Relaxed crystal structures

TiSi2 (I41/amd), relaxed in PBE:
{"group": "I4_1/amd", "origin": 2, "cell": {"a": 3.565, "c": 27.075}, "sites": [["Ti", "8e", 0, 0.25, 0.1986], ["Si", "8e", 0, 0.25, 0.0298], ["Si", "4a", 0, 0.75, 0.125], ["Si", "4b", 0, 0.25, 0.375]]}

LuSi2 (I41/amd), relaxed in PBE:
{"group": "I4_1/amd", "origin": 2, "cell": {"a": 3.776, "c": 31.236}, "sites": [["Lu", "8e", 0, 0.25, 0.1972], ["Si", "8e", 0, 0.25, 0.0232], ["Si", "4a", 0, 0.75, 0.125], ["Si", "4b", 0, 0.25, 0.375]]}

LuGeSi (I41/amd), relaxed in PBE:
{"group": "I4_1/amd", "origin": 2, "cell": {"a": 3.863, "c": 31.277}, "sites": [["Lu", "8e", 0, 0.25, 0.199], ["Si", "8e", 0, 0.25, 0.0234], ["Ge", "4a", 0, 0.75, 0.125], ["Ge", "4b", 0, 0.25, 0.375]]}
